Relaxed point defects in Ag2Ga2Se3S (C2)

Each is one defect in a periodic cell, named by the atoms that it adds and removes. Nearby atoms may have rearranged, and its site needn't be the most stable one. Unless it was free, the lattice is the bulk crystal's, which may come from another functional.

One Ag vacancy (Ag15Ga16S8Se24), relaxed in r2SCAN:
63
Lattice="0 -12.0227 0 -9.5122 6.0113 -5.1315 15.0672 -12.0227 -5.241" pbc="T T T"
Se 5.567 -13.764 -10.364
Ag 3.705 -12.046 -9.531
Ag 3.717 -5.986 -9.452
Se 7.832 -16.615 -8.961
Se 7.799 -10.614 -8.959
Se 1.682 -13.632 -8.933
Se 1.686 -7.609 -8.927
Ga 5.988 -15.134 -8.399
Ga -0.113 -12.101 -8.39
Ga 6.034 -9.059 -8.371
Ga -0.112 -6.085 -8.393
S 10.295 -19.314 -7.797
S 10.314 -13.284 -7.792
S 4.163 -10.29 -7.783
S 4.223 -16.353 -7.648
Ga 8.393 -18.145 -7.156
Ga 8.434 -12.098 -7.153
Ga 2.327 -9.066 -7.078
Ga 2.367 -3.109 -7.144
Se 6.67 -13.643 -6.6
Se 0.524 -10.614 -6.579
Se 6.473 -7.459 -6.643
Se 0.525 -4.605 -6.587
Ag 10.774 -15.043 -6.026
Ag 4.655 -12.037 -6.011
Ag -1.503 -9.027 -5.993
Ag 10.777 -9.047 -6.036
Ag -1.499 -3.022 -6.012
Se 8.912 -16.769 -5.213
Se 2.778 -13.76 -5.182
Se 15.053 -13.766 -5.241
Se 8.887 -10.735 -5.205
Se 2.96 -7.705 -5.204
Se -3.362 -4.752 -5.161
Se -3.377 1.275 -5.172
Ag 7.002 -8.927 -4.523
Ag 1.028 -6.102 -4.398
Ag 6.958 -15.13 -4.341
Ag 0.917 -12.047 -4.344
Ag -5.217 -3.014 -4.314
Ag -5.244 2.989 -4.326
Se 4.953 -4.732 -3.906
Se 5.057 -10.603 -3.777
Se -1.083 -7.601 -3.755
Se -1.116 -1.606 -3.764
Ga 3.236 -9.078 -3.263
Ga 3.298 -3.126 -3.258
Ga -2.899 -6.098 -3.202
Ga -2.892 -0.064 -3.211
S 7.53 -13.313 -2.645
S 1.389 -10.296 -2.586
S 7.526 -7.284 -2.629
S 1.386 -4.29 -2.621
Ga 5.673 -12.108 -1.994
Ga 5.645 -6.058 -2.028
Ga -0.465 -3.09 -1.955
Ga -0.475 -9.093 -1.948
Se 3.883 -13.637 -1.447
Se -2.253 -10.629 -1.383
Se 3.893 -7.625 -1.423
Se -2.27 -4.608 -1.401
Ag 1.877 -6.022 -0.851
Ag 1.859 -12.047 -0.804
